Relaxed structures from a DFT study of gaseous OsOF4; name: tetrafluorooxoosmium

They can include metastable forms and fragments. An ion may have rearranged or come apart. Learned potentials proposed many of the starting structures.

The neutral form of OsOF4 (4 F, 1 O and 1 Os atoms, singlet), relaxed in ωB97X-D3(BJ):
6
pbc="F F F"
Os -0.101 -0.131 0.013
O -1.086 -1.411 0.141
F -0.804 1.327 0.924
F 1.395 -0.558 -1.001
F -0.535 0.885 -1.479
F 1.131 -0.114 1.402

The cation of OsOF4 (4 F, 1 O and 1 Os atoms, charge +1, doublet), relaxed in ωB97X-D3(BJ):
6
pbc="F F F"
Os -0.06 -0.049 0.044
O -1.142 -0.944 0.844
F 0.39 1.334 1.108
F 0.214 -0.837 -1.553
F -0.977 1.184 -0.898
F 1.574 -0.687 0.456

The anion of OsOF4 (4 F, 1 O and 1 Os atoms, charge -1, doublet), relaxed in ωB97X-D3(BJ):
6
pbc="F F F"
Os -0.045 -0.046 -0.006
O -1.22 -1.24 -0.164
F -1.134 1.158 1.113
F 1.324 -0.964 -1.087
F -0.049 1.306 -1.318
F 1.123 -0.215 1.463
